Relaxed surfaces of Ba5Ru8O28 (C2/m)

Miller indices refer to the conventional cell with roughly a = 5.2 Å, b = 9.1 Å, c = 26.3 Å, beta = 95.7°. A slab's termination, or an adsorbate's site, needn't be the most stable one. Unless it was free, the lattice is the bulk crystal's, which may come from another functional.

A (130) slab (20 Ba, 112 O and 32 Ru atoms, net moment 4 μB), relaxed in r2SCAN with the first 66 atoms held:
164
Lattice="9.0468 0 0 2.1723 26.5145 0 0 0 26.3875" pbc="T T F"
O 3.299 15.414 11.196
O 0.534 4.092 11.335
O 6.162 4.148 11.353
Ba 7.808 24.983 11.355
O 3.31 9.764 11.46
Ru 4.79 22.146 11.483
Ru 10.819 22.147 11.485
Ba 7.816 19.327 11.62
O 5.215 1.361 11.728
O 3.328 4.109 11.716
Ru 1.79 16.501 11.755
Ru 4.808 16.501 11.751
Ba 7.828 13.675 11.886
Ru 1.801 10.85 12.02
Ru 4.82 10.85 12.016
O 10.441 25.989 12.043
O 3.281 23.241 12.055
Ba 7.84 8.024 12.151
Ru 1.82 5.204 12.288
Ru 4.837 5.204 12.286
O 3.299 17.587 12.311
Ba 7.849 2.367 12.416
O 9.494 23.202 12.418
O 6.075 23.259 12.436
O 3.311 11.936 12.575
O 6.082 17.605 12.713
O 9.558 17.608 12.711
O 3.327 6.299 12.824
O 6.092 11.955 12.978
O 9.57 11.957 12.977
O 5.028 21.152 13.133
O 10.584 21.164 13.145
O 1.357 1.421 13.194
O 0.536 6.306 13.243
O 9.764 26.049 13.193
O 6.092 6.318 13.255
O 1.551 15.513 13.411
O 5.028 15.515 13.409
O 7.794 21.171 13.564
O 1.563 9.862 13.676
O 5.039 9.865 13.675
O 7.81 15.534 13.812
O 5.045 4.211 13.951
O 1.626 4.268 13.969
Ba 3.272 25.103 13.971
O 7.821 9.883 14.076
Ru 6.284 22.267 14.102
Ru 9.301 22.266 14.1
Ba 3.28 19.446 14.236
O 0.679 1.481 14.345
O 7.839 4.229 14.332
Ru 6.301 16.62 14.372
Ru 9.319 16.62 14.367
Ba 3.292 13.795 14.502
Ru 6.312 10.969 14.637
Ru 9.331 10.969 14.632
O 7.792 23.361 14.672
O 5.906 26.109 14.659
Ba 3.305 8.143 14.768
Ru 6.331 5.324 14.904
Ru 9.348 5.323 14.902
O 7.811 17.706 14.928
Ba 3.313 2.487 15.033
O 4.959 23.322 15.035
O 10.586 23.378 15.053
O 7.822 12.056 15.192
O 10.352 21.369 7.603
O 5.323 21.091 7.691
O 1.311 15.558 7.946
O 5.236 15.688 7.896
O 5.281 9.89 8.232
O 1.416 10.002 8.193
O 1.395 4.56 8.451
O 5.283 4.58 8.461
O 1.173 0.992 8.844
O 7.782 22.875 8.761
O 7.889 20.478 8.864
Ru 6.333 21.664 8.935
Ru 9.323 21.713 8.88
O 7.831 17.222 9.013
O 7.767 14.828 9.095
Ru 6.314 16.043 9.138
Ru 9.297 16.037 9.186
O 7.894 9.176 9.347
O 7.835 11.569 9.255
Ru 6.368 10.388 9.448
Ru 9.349 10.385 9.404
Ba 3.386 19.051 9.416
O 7.864 3.714 9.513
O 7.875 6.111 9.565
Ru 6.389 4.925 9.69
Ru 9.348 4.9 9.679
Ba 3.233 13.392 9.701
Ba 3.338 7.827 9.841
O 5.076 23.003 9.798
Ba 3.306 25.038 9.85
O 5.773 25.944 9.824
O 10.234 23.143 9.862
Ba 3.377 2.042 10
O 0.82 1.179 10.123
O 1.486 17.426 10.056
O 5.347 17.486 10.099
O 5.133 11.781 10.32
O 1.272 11.833 10.369
O 5.856 1.191 10.549
O 9.77 20.825 10.467
O 1.466 6.245 10.637
O 5.965 20.849 10.565
O 5.19 6.258 10.663
O 5.909 15.195 10.751
O 9.665 15.213 10.809
O 3.302 21.064 10.918
O 9.732 9.555 11.027
O 6.014 9.58 11.08
O 5.304 26.131 11.164
O 5.817 1.339 15.223
O 5.106 17.89 15.308
O 10.435 17.915 15.361
O 7.818 6.406 15.469
O 1.456 12.257 15.578
O 5.211 12.275 15.637
O 5.931 21.212 15.725
O 5.155 6.621 15.823
O 9.655 21.225 15.751
O 5.265 26.279 15.839
O 1.35 6.645 15.921
O 9.849 15.637 16.019
O 5.987 15.689 16.067
O 5.774 9.984 16.289
O 9.634 10.044 16.331
O 10.3 26.291 16.264
Ba 7.743 25.428 16.387
Ba 7.815 2.432 16.538
O 0.887 4.327 16.525
Ba 7.783 19.643 16.547
O 5.347 1.526 16.564
O 6.044 4.467 16.589
Ba 7.887 14.078 16.686
Ru 4.732 22.545 16.697
Ru 10.819 22.57 16.708
O 3.245 21.359 16.822
Ru 4.753 17.082 16.94
O 3.257 23.756 16.874
Ba 7.735 8.419 16.971
Ru 1.771 17.085 16.984
O 3.226 18.294 17.04
O 3.285 15.901 17.133
Ru 1.823 11.433 17.202
Ru 4.807 11.428 17.249
O 3.354 12.642 17.293
O 3.289 10.248 17.375
Ru 1.797 5.758 17.508
Ru 4.788 5.806 17.453
O 3.232 6.992 17.523
O 9.947 26.479 17.544
O 3.339 4.595 17.626
O 5.837 22.89 17.926
O 9.726 22.91 17.936
O 9.705 17.468 18.195
O 5.839 17.58 18.156
O 9.809 11.912 18.442
O 5.885 11.782 18.492
O 5.797 6.379 18.696
O 0.769 6.101 18.785

A (133) slab (25 Ba, 140 O and 40 Ru atoms, net moment 7.5 μB), relaxed in r2SCAN with the first 86 atoms held:
205
Lattice="9.0468 0 0 -2.388 27.9958 0 0 0 29.467" pbc="T T F"
Ba 3.362 2.444 12.218
O 3.336 12.522 12.166
O -1.212 16.322 12.345
Ba -1.239 26.4 12.293
O 0.548 12.654 12.546
O 6.117 12.653 12.548
Ru 0.297 17.52 12.573
Ru 6.325 17.522 12.577
O 0.517 22.373 12.596
O 6.073 22.388 12.603
O 1.395 27.559 12.671
O -1.212 18.72 12.806
Ba 7.865 8.648 12.856
O 3.283 22.512 13.004
O 5.917 1.754 13.23
O 0.559 4.645 13.175
O 6.186 4.704 13.176
O 1.571 18.85 13.187
O 5.047 18.852 13.184
Ru 1.773 23.714 13.213
Ru 4.79 23.713 13.211
O 3.353 4.768 13.535
Ba 3.317 14.846 13.494
O 3.281 24.924 13.454
Ru 1.844 5.979 13.778
Ru 4.861 5.978 13.776
O 1.588 10.84 13.805
O 5.063 10.842 13.802
O 0.448 24.989 13.813
O 6.075 25.048 13.814
O 0.717 27.939 13.759
O 3.351 7.18 13.985
Ba -1.231 21.045 14.133
O 7.846 10.972 14.183
O 5.24 2.134 14.318
O 0.561 7.305 14.386
O 6.117 7.32 14.393
Ru 0.309 12.17 14.412
Ru 6.337 12.172 14.416
O 0.517 17.039 14.441
O 6.087 17.038 14.443
O 7.847 13.37 14.644
Ba 7.873 3.292 14.696
O 3.299 17.17 14.823
Ba 3.272 27.248 14.771
O 1.581 13.501 15.026
O 5.059 13.503 15.024
O 8.294 0.411 15.149
Ru 1.79 18.37 15.055
Ru 4.808 18.369 15.051
O 1.538 23.236 15.081
O 5.028 23.221 15.074
Ba 3.329 9.496 15.334
O 3.299 19.568 15.284
O -1.253 23.36 15.482
O 1.381 2.602 15.708
O 5.07 5.493 15.653
O 1.651 5.552 15.654
O 0.511 19.701 15.662
O 6.082 19.699 15.665
Ru 0.254 24.561 15.689
Ru 6.284 24.563 15.691
O -1.254 25.773 15.932
O 7.864 5.616 16.013
Ba -1.219 15.694 15.973
O 7.616 0.791 16.237
Ru 0.326 6.826 16.254
Ru 6.355 6.828 16.256
O 0.528 11.69 16.28
O 6.099 11.688 16.283
O 4.959 25.837 16.291
O 1.539 25.896 16.292
O 7.862 8.029 16.463
Ba 3.28 21.893 16.611
O 3.31 11.82 16.661
O 0.704 2.982 16.796
O 1.581 8.168 16.871
O 5.072 8.153 16.864
Ru 1.801 13.02 16.894
Ru 4.82 13.019 16.89
O 1.551 17.886 16.921
O 5.028 17.888 16.919
O 3.311 14.219 17.122
Ba 1.124 0.101 17.249
Ba 3.338 4.14 17.174
O -1.237 18.018 17.301
O 5.98 3.832 7.613
O 0.771 3.985 7.69
O 3.419 5.477 8.428
Ba 7.896 6.716 8.386
O 1.345 9.462 8.435
O 5.286 9.481 8.461
Ru 4.88 4.288 8.796
O 3.395 3.106 8.913
Ru 1.936 4.377 8.856
Ba 3.321 13.151 9.02
O 7.848 11.407 9.108
O 0.963 15.289 9.199
O 5.665 15.295 9.197
O 5.645 0.325 9.338
O 5.776 5.902 9.49
O 0.912 6.003 9.532
O 7.843 8.938 9.459
Ru 0.285 10.272 9.526
Ru 6.371 10.28 9.537
O 5.239 21.808 9.817
O 1.411 21.966 9.779
O 3.314 17.449 9.897
O 1.448 11.84 10.07
O 5.203 11.851 10.081
Ba 3.364 7.753 10.29
Ru 1.814 16.331 10.294
Ru 4.815 16.334 10.294
O -1.247 23.782 10.297
O 4.966 0.584 10.456
O 3.315 15.033 10.519
O 5.244 3.763 10.569
O 1.683 3.943 10.647
O 7.947 4.193 10.776
O 0.727 17.896 10.752
O 5.898 17.901 10.756
Ru 0.265 22.684 10.788
Ru 6.334 22.665 10.806
Ba 3.325 26.003 10.787
O 5.68 27.061 10.757
Ba 7.492 1.582 10.89
Ba -1.183 13.986 11.024
O -1.181 21.486 10.981
Ru 6.369 5.24 11.266
Ru 0.383 5.298 11.294
O 0.596 9.887 11.304
O 6.08 9.901 11.32
O 7.912 6.478 11.438
O 5.067 24.14 11.351
O 1.29 24.29 11.377
O 1.056 1.17 11.492
O 3.345 10.134 11.593
Ba 3.345 20.071 11.571
O 5.035 6.489 11.927
Ru 1.824 11.325 11.925
Ru 4.832 11.341 11.932
O 1.688 6.563 11.95
O 1.418 15.979 12.068
O 5.204 15.984 12.07
O 5.172 27.3 12.106
O 0.662 1.768 12.62
O 3.825 0.79 16.835
O 5.978 3.263 17.381
O 0.722 14.573 17.493
O 5.87 14.576 17.511
O 0.409 24.004 17.534
Ru 0.258 19.181 17.57
Ru 6.32 19.184 17.571
O 6.118 24.077 17.553
O -1.235 20.398 17.87
O 3.426 1.395 17.957
Ba 7.775 10.554 17.978
O 3.245 24.094 18.011
O 0.805 6.255 18.094
O 6.071 6.408 18.118
O 1.434 20.684 18.08
O 5.145 20.691 18.079
Ru 1.725 25.266 18.175
Ru 4.773 25.326 18.194
Ba 3.31 16.633 18.422
O 3.277 9.06 18.481
Ba 6.032 0.999 18.596
O 3.204 26.395 18.625
O 5.45 3.504 18.728
Ba 7.8 4.57 18.721
Ru 1.832 7.86 18.679
Ru 4.811 7.883 18.66
O 1.16 12.536 18.699
O 5.534 12.51 18.665
O 0.446 26.645 18.798
O -1.216 15.244 18.883
O 5.877 26.824 18.873
O 8.57 2.017 19.043
O 3.345 6.765 19.169
Ba -1.27 22.761 19.197
Ru 0.297 14.135 19.262
Ru 6.334 14.122 19.265
O 0.69 18.764 19.364
O 5.875 18.757 19.361
O 0.696 8.575 19.696
O 5.897 8.744 19.653
O 7.855 13.023 19.749
O 3.288 21.634 19.717
Ru 1.791 20.324 19.859
Ru 4.783 20.324 19.857
O 1.252 24.628 19.965
O 5.318 24.709 20
O 7.892 2.241 20.166
O 3.286 19.203 20.256
O 5.332 14.836 20.399
O 1.293 14.883 20.375
O -1.302 27.492 20.473
Ru 0.167 26.239 20.588
Ru 6.263 26.318 20.647
O 5.69 21.312 20.945
O 0.892 21.31 20.955
O -1.316 25.131 21.005
Ba 3.266 23.633 21.073
O 1.268 26.733 21.767
O 5.219 26.834 21.846

A (023) slab (15 Ba, 84 O and 24 Ru atoms, net moment 5.9 μB), relaxed in r2SCAN with the first 48 atoms held:
123
Lattice="5.2163 0 0 -0.125 29.8078 0 0 0 28.9507" pbc="T T F"
O 2.846 14.432 12.045
O 1.821 18.375 12.114
O 1.801 28.983 12.429
O 2.25 5.439 12.515
Ba 1.244 9.695 12.746
Ru 3.845 12.902 12.701
Ru 3.859 6.488 12.792
O 0.238 13.951 12.978
O 0.561 20.214 13.064
O 0.666 1.014 13.378
O 4.858 4.957 13.448
O 0.251 7.322 13.488
O 4.446 11.265 13.556
O 4.835 17.556 13.676
O 1.255 23.02 13.735
Ru 1.216 18.621 13.944
Ba 3.826 21.839 13.901
O 4.748 28.138 13.945
Ru 1.251 5.791 14.143
Ba 3.867 2.583 14.188
Ru 1.148 29.188 14.237
O 2.86 6.841 14.419
O 3.243 13.152 14.531
O 2.227 17.09 14.579
O 2.831 19.468 14.63
O 3.723 24.7 14.603
O 1.248 22.413 14.927
O 2.141 27.646 14.899
O 2.87 0.216 14.951
O 1.853 4.154 14.998
O 2.237 10.465 15.11
Ba 1.229 14.722 15.341
Ru 3.824 17.925 15.292
Ru 3.846 11.515 15.387
O 0.223 18.975 15.584
Ba 1.145 25.275 15.628
Ru 3.756 28.493 15.586
O 3.716 24.094 15.794
O 0.137 29.558 15.853
O 0.65 6.041 15.973
O 4.845 9.984 16.041
O 0.238 12.349 16.082
O 4.43 16.292 16.151
O 4.41 26.9 16.466
O 4.859 3.355 16.552
Ru 1.237 10.818 16.737
Ru 1.252 4.404 16.829
Ba 3.853 7.611 16.783
O 1.032 9.878 7.656
O 4.647 7.637 8.507
O 3.759 21.451 8.466
Ru 1.032 8.678 8.889
Ba 3.828 11.553 9.027
O 3.829 2.823 9.102
O 2.035 7.128 9.302
O 1.751 12.987 9.638
O 2.198 19.497 9.714
O 2.67 9.476 9.758
Ru 3.756 20.634 9.928
O 2.286 0.492 9.976
Ru 3.674 7.885 10.095
Ru 3.844 1.597 10.31
Ba 1.2 4.659 10.272
O 0.016 9.119 10.371
O 4.764 19.132 10.422
O 3.962 24.545 10.484
O 4.853 0.049 10.72
O 0.137 21.503 10.712
O 0.771 15.327 10.751
O 4.407 6.235 10.921
O 1.092 26.446 10.89
O 4.79 12.603 11.034
Ba 1.384 23.755 11.031
O 0.32 2.401 11.093
Ru 1.239 13.678 11.216
Ru 1.159 19.963 11.208
Ba 3.799 16.739 11.428
O 2.738 21.214 11.403
Ru 1.264 0.803 11.527
Ba 3.816 27.384 11.643
O 2.847 1.991 11.816
O 3.983 24.241 11.802
O 3.175 8.076 11.976
O 2.198 12.106 12.095
O 0.99 26.13 12.205
O 2.832 11.904 17.02
O 3.197 18.135 17.106
O 3.997 21.054 17.242
O 2.184 2.82 17.314
O 3.136 28.796 17.396
O 2.865 5.164 17.662
O 1.89 9.279 17.732
O 0.993 22.976 17.706
O 2.38 15.311 17.782
Ba 1.223 19.853 17.808
Ru 3.939 16.563 18.014
Ru 3.897 3.643 18.096
O 2.206 25.948 18.136
Ba 1.323 0.565 18.152
Ru 3.786 27.189 18.321
O 0.226 4.737 18.402
O 4.952 14.993 18.406
O 0.501 11.127 18.536
Ba 3.6 23.397 18.502
O 3.928 20.707 18.555
O 0.361 17.357 18.77
O 4.796 25.667 18.866
O 1.013 22.615 19.015
O 0.177 28.038 19.099
O 3.94 2.344 19.225
O 4.941 8.257 19.158
Ba 3.804 12.885 19.194
Ru 1.361 15.82 19.24
Ru 1.136 9.592 19.533
O 2.95 16.887 19.577
Ru 1.195 26.545 19.611
O 2.74 27.705 19.793
O 2.777 10.611 20.066
O 2.321 8.304 20.439
Ru 3.947 9.203 20.404
O 1.363 14.68 20.521
O 1.209 25.743 21.08
O 0.166 10.147 21.155

A (13-1) slab (20 Ba, 112 O and 32 Ru atoms, net moment 4 μB), relaxed in r2SCAN with the first 64 atoms held:
164
Lattice="9.0468 0 0 -2.3387 26.5245 0 0 0 26.633" pbc="T T F"
Ba 7.849 1.4 11.421
O 0.517 20.162 11.372
O 6.073 20.173 11.385
O 3.299 14.504 11.494
Ru 1.82 4.236 11.573
Ru 4.837 4.235 11.571
Ba 7.84 7.055 11.716
O 3.283 20.138 11.803
Ru 1.801 9.88 11.864
Ru 4.82 9.881 11.86
O 5.253 25.029 11.915
Ba 7.828 12.705 12.009
O 1.357 0.381 12.102
O 3.327 5.272 12.215
Ru 1.79 15.53 12.158
Ru 4.808 15.53 12.153
Ba -1.231 18.355 12.302
Ru 1.773 21.175 12.446
Ru 4.79 21.175 12.444
O 3.311 10.907 12.524
O 0.536 5.238 12.633
O 6.092 5.249 12.645
Ba -1.239 24.011 12.596
O 3.299 16.556 12.818
O 0.523 10.888 12.925
O 6.092 10.886 12.927
O 5.045 3.084 13.131
O 3.281 22.208 13.121
O 1.626 3.138 13.154
O 0.511 16.537 13.218
O 6.082 16.535 13.22
O 0.679 0.327 13.253
O 1.563 8.734 13.415
O 5.039 8.737 13.413
O 1.395 24.944 13.38
O 7.839 3.064 13.512
O 0.448 22.133 13.479
O 6.075 22.188 13.502
O 1.551 14.384 13.708
O 5.028 14.386 13.706
O 7.821 8.716 13.815
Ba 3.313 1.261 14.037
O 1.538 20.033 14
O 5.028 20.022 13.988
O -1.237 14.364 14.109
Ru 0.301 4.096 14.187
Ru 6.331 4.096 14.189
Ba 3.305 6.916 14.331
O -1.253 19.999 14.418
Ru 0.284 9.741 14.475
Ru 6.312 9.741 14.48
O 0.717 24.89 14.531
Ba 3.292 12.566 14.624
O 5.868 0.242 14.718
O 7.838 5.133 14.83
Ru 0.273 15.391 14.769
Ru 6.301 15.391 14.773
Ba 3.28 18.216 14.917
O 7.822 10.768 15.139
Ru 0.254 21.036 15.059
Ru 6.284 21.036 15.062
O 5.047 5.099 15.248
Ba 3.272 23.871 15.212
O 1.557 5.11 15.261
O 1.537 3.569 7.796
O 5.228 3.656 7.776
O 1.388 9.447 7.95
O 5.304 9.359 7.981
O 5.252 15.192 8.223
O 1.303 15.076 8.255
O 5.262 20.669 8.562
O 1.385 20.921 8.6
O 7.876 2.722 8.704
O 1.561 25.5 8.727
Ba 3.585 1.647 8.882
O 7.913 5.154 8.851
Ru 0.322 3.931 8.956
Ru 6.429 3.984 8.967
O 7.892 8.487 9.045
Ru 0.304 9.686 9.216
O 7.841 10.879 9.202
Ru 6.372 9.687 9.262
O 7.772 14.184 9.322
Ba 3.337 6.975 9.448
Ru 6.319 15.385 9.508
O -1.213 16.573 9.541
O -1.181 19.946 9.542
Ru 0.252 15.373 9.555
O 5.693 0.265 9.824
Ba 3.248 12.613 9.834
Ru 0.248 21.145 9.818
Ru 6.319 21.115 9.821
O -1.279 22.345 9.779
O 0.827 25.663 9.814
O 1.495 5.309 9.994
O 5.202 5.333 10.021
Ba 3.391 18.311 10.058
O 1.267 11.029 10.314
O 5.171 10.997 10.283
O 0.61 3.045 10.565
O 6.082 3.104 10.565
O 1.491 16.654 10.577
O 5.337 16.707 10.621
Ba 3.085 24.171 10.578
O 0.699 8.684 10.739
O 6.013 8.708 10.798
O 5.939 25.04 10.773
O 4.911 0.357 10.911
O 3.336 3.224 10.877
O 5.008 22.263 10.865
O 5.913 14.351 11.01
O 1.19 22.418 10.994
O 3.328 8.897 11.125
O 0.618 14.357 11.069
O -1.254 16.374 15.508
O 0.884 2.853 15.639
O 1.455 10.914 15.564
O 5.207 10.92 15.623
O 6.21 24.915 15.722
O 6.113 3.008 15.768
O 5.108 16.563 15.835
O -1.263 22.048 15.756
O 5.181 0.231 15.86
O 1.374 16.588 15.894
O 5.783 8.565 16.012
Ba 8.036 1.101 16.055
O 0.582 8.617 16.056
O 1.464 22.226 16.068
O 5.038 22.167 16.068
O 0.807 14.242 16.319
O 5.949 14.274 16.35
Ba 7.73 6.96 16.575
O 5.918 19.938 16.612
O 0.579 19.962 16.639
Ru 1.826 4.126 16.815
Ru 4.801 4.156 16.812
Ba 7.873 12.659 16.799
O 5.428 25.006 16.809
O -1.092 26.132 16.819
O 3.352 2.926 16.854
O 3.254 5.325 17.091
O 3.287 8.699 17.092
Ru 1.822 9.898 17.078
Ru 4.802 9.887 17.125
Ba -1.263 18.296 17.185
O 3.349 11.087 17.311
O 3.28 14.392 17.431
Ru 1.769 15.585 17.417
Ru 4.749 15.584 17.371
O 3.228 16.784 17.588
Ru 1.752 21.34 17.677
Ru 4.691 21.287 17.666
O 3.208 20.118 17.782
Ba -1.511 23.625 17.751
O 3.245 22.55 17.929
O -1.826 26.295 17.906
O 0.688 4.351 18.033
O 5.859 4.603 18.071
O 5.869 10.079 18.41
O 0.771 10.196 18.378
O 0.686 15.824 18.683
O 5.817 15.912 18.652
O 0.537 21.702 18.837
O 5.893 21.615 18.857

A (010) slab (15 Ba, 84 O and 24 Ru atoms, net moment 4.6 μB), relaxed in r2SCAN with the first 41 atoms held:
123
Lattice="5.2163 0 0 2.4857 26.487 0 0 0 28.4357" pbc="T T F"
O 5.478 5.812 12.443
O 2.266 3.675 12.468
O 2.251 9.335 12.465
O 5.469 11.455 12.468
O 2.238 14.992 12.473
O 5.456 17.111 12.478
O 2.228 20.635 12.466
O 5.441 22.771 12.499
Ru 3.881 4.742 12.691
Ru 3.86 10.394 12.702
Ru 3.846 16.051 12.711
Ru 3.826 21.704 12.719
O 3.866 25.516 13.548
O 3.848 0.92 13.551
Ba 1.27 1.9 14.201
O 4.535 3.728 14.202
O 3.275 5.797 14.206
Ba 1.26 7.563 14.209
O 4.462 9.329 14.211
O 3.259 11.454 14.215
Ba 1.245 13.22 14.218
O 4.448 14.987 14.22
O 3.245 17.111 14.224
Ba 6.447 18.878 14.227
O 4.432 20.644 14.23
O 3.172 22.713 14.233
Ba 6.437 24.541 14.235
O 3.841 0.925 14.888
O 3.859 25.521 14.885
Ru 3.881 4.736 15.717
Ru 3.861 10.389 15.725
Ru 3.847 16.046 15.734
Ru 3.826 21.698 15.744
O 2.266 3.669 15.937
O 5.479 5.805 15.969
O 2.251 9.329 15.958
O 5.469 11.449 15.963
O 2.238 14.986 15.968
O 5.456 17.106 15.971
O 2.229 20.629 15.993
O 5.441 22.766 15.968
O 0.626 4.132 7.109
O 7.085 22.327 7.136
O 5.499 9.682 7.232
O 2.198 16.77 7.234
O 2.726 11.484 7.68
O 4.971 14.974 7.694
O 2.987 5.905 7.777
O 4.723 20.555 7.802
Ru 1.645 4.905 8.196
Ru 1.418 10.488 8.201
Ru 6.283 15.969 8.209
Ru 6.064 21.555 8.223
O 2.09 3.803 9.649
O 0.733 5.807 9.586
O 1.929 9.365 9.637
O 5.825 11.417 9.634
Ba 3.851 13.227 9.637
O 1.88 15.039 9.639
O 5.778 17.092 9.649
O 6.975 20.65 9.611
Ba 3.946 7.559 9.748
O 5.618 22.653 9.679
Ba 3.763 18.899 9.771
O 1.031 0.974 10.039
O 6.678 25.473 10.032
Ba 3.67 1.602 10.659
Ba 4.03 24.847 10.675
Ru 1.297 4.766 11.185
Ru 1.257 10.4 11.209
Ru 6.45 16.051 11.218
Ru 6.411 21.687 11.212
O 1.054 0.972 11.419
O 4.88 3.739 11.377
O 2.894 5.871 11.444
O 4.857 9.315 11.428
O 2.88 11.479 11.414
O 4.826 14.972 11.418
O 2.849 17.134 11.441
O 2.827 22.714 11.411
O 6.646 25.483 11.409
O 4.813 20.58 11.468
O 1.061 0.957 17.027
O 4.88 3.726 17.025
O 2.894 5.86 16.967
O 4.858 9.306 16.995
O 2.881 11.469 17.017
O 4.827 14.962 17.022
O 2.85 17.125 17.008
O 4.813 20.57 16.991
O 6.653 25.469 17.017
O 2.827 22.701 17.058
Ru 1.296 4.754 17.224
Ru 1.258 10.39 17.218
Ru 6.45 16.041 17.226
Ru 6.411 21.675 17.251
Ba 3.677 1.594 17.76
Ba 4.037 24.838 17.776
O 1.03 0.968 18.404
O 6.676 25.467 18.397
Ba 3.944 7.541 18.665
Ba 3.761 18.882 18.687
O 2.089 3.788 18.757
O 0.732 5.791 18.825
O 1.929 9.349 18.787
O 5.827 11.401 18.797
Ba 3.856 13.214 18.799
O 1.882 15.024 18.802
O 5.778 17.076 18.798
O 5.618 22.637 18.786
O 6.974 20.633 18.85
Ru 1.643 4.886 20.213
Ru 1.425 10.472 20.226
Ru 6.289 15.953 20.235
Ru 6.062 21.536 20.239
O 2.985 5.886 20.634
O 2.736 11.467 20.742
O 4.72 20.536 20.658
O 4.981 14.956 20.755
O 5.51 9.671 21.202
O 2.208 16.759 21.203
O 0.622 4.113 21.3
O 7.081 22.309 21.326

A (023) slab (15 Ba, 84 O and 24 Ru atoms, net moment 5.9 μB), relaxed in r2SCAN with the first 52 atoms held:
123
Lattice="5.2163 0 0 -0.125 29.8078 0 0 0 29.2649" pbc="T T F"
O 2.251 2.873 12.32
O 3.15 28.738 12.251
O 2.86 5.238 12.361
O 1.839 9.181 12.429
O 2.227 15.472 12.549
O 3.864 20.936 12.608
Ru 3.825 16.537 12.816
Ba 1.219 19.755 12.774
O 2.141 26.055 12.818
Ru 3.86 3.707 13.015
Ba 1.26 0.5 13.061
Ru 3.757 27.105 13.11
O 0.252 4.757 13.292
O 0.636 11.068 13.404
O 4.836 15.006 13.451
O 0.223 17.384 13.503
O 1.116 22.617 13.475
O 3.857 20.329 13.799
O 4.75 25.562 13.772
O 0.138 27.94 13.823
O 4.462 2.07 13.871
O 4.846 8.381 13.983
Ba 3.838 12.639 14.214
Ru 1.217 15.842 14.165
Ru 1.238 9.431 14.259
O 2.832 16.892 14.457
Ba 3.754 23.191 14.501
Ru 1.148 26.409 14.458
O 1.109 22.01 14.667
O 2.746 27.474 14.726
O 3.259 3.958 14.846
O 2.238 7.9 14.914
O 2.847 10.265 14.954
O 1.823 14.208 15.024
O 1.803 24.816 15.338
O 2.251 1.271 15.424
Ru 3.846 8.734 15.61
Ru 3.861 2.32 15.701
Ba 1.245 5.527 15.656
O 0.239 9.784 15.887
O 0.563 16.046 15.973
O 0.543 26.655 16.288
O 4.86 0.79 16.357
O 0.253 3.154 16.398
O 4.448 7.097 16.466
O 4.836 13.388 16.585
O 1.257 18.852 16.645
Ba 3.828 17.671 16.81
Ru 1.217 14.453 16.853
O 4.75 23.971 16.854
Ru 1.253 1.623 17.052
Ba 3.744 28.224 17.097
O 1.153 19.28 7.319
O 1.129 0.582 7.895
O 4.859 17.292 8.591
Ru 1.181 18.46 8.78
O 4.614 28.173 8.813
O 3.74 12.851 9.119
Ru 0.994 29.23 9.164
Ba 3.858 2.335 9.35
O 2.204 16.964 9.274
O 1.353 22.39 9.407
O 2.809 19.336 9.503
O 1.993 27.689 9.638
O 3.653 24.316 9.837
O 1.74 3.807 9.934
Ba 3.99 21.595 9.903
O 2.756 0.248 10.001
O 2.199 10.527 9.985
Ru 3.808 17.805 10.057
Ru 3.766 11.625 10.329
Ba 1.213 14.635 10.274
O 0.172 19.045 10.265
Ru 3.638 28.473 10.388
Ba 1.144 25.201 10.597
O -0.025 29.734 10.627
O 4.779 10.082 10.736
O 1.381 21.987 10.7
O 4.458 16.213 11.006
O 0.796 6.146 11.083
O 0.236 12.427 11.12
O 3.591 23.974 11.146
O 4.809 3.426 11.346
O 4.378 26.893 11.285
Ru 1.258 4.49 11.516
Ru 1.189 10.836 11.54
Ba 3.829 7.599 11.733
O 2.773 12.023 11.837
O 3.139 18.076 11.892
O 3.55 20.795 16.705
Ru 1.18 25.078 17.191
O 2.849 2.71 17.335
O 2.152 12.869 17.349
O 3.283 9.016 17.464
Ba 0.907 21.31 17.596
O 2.836 15.244 17.666
O 2.145 23.506 17.688
O 1.902 0.082 18.044
O 1.416 18.616 17.96
O 3.568 20.502 18.02
O 2.76 25.866 18.047
O 2.399 6.144 18.07
Ba 1.298 10.573 18.147
Ru 3.86 13.714 18.118
Ru 3.969 7.362 18.336
O 0.191 14.826 18.414
Ru 3.807 24.355 18.423
O 4.966 5.79 18.722
O 0.125 25.49 18.689
O 0.517 1.929 18.851
O 0.387 8.137 19.115
O 3.896 12.462 19.296
Ba 3.823 3.68 19.529
O 4.834 28.865 19.473
Ru 1.397 6.596 19.556
O 3.928 23.295 19.728
Ru 1.149 0.393 19.846
O 2.983 7.669 19.906
O 2.792 1.407 20.381
Ru 3.962 -0.001 20.72
O 2.211 28.909 20.746
O 1.416 5.394 20.785
O 0.179 0.956 21.463
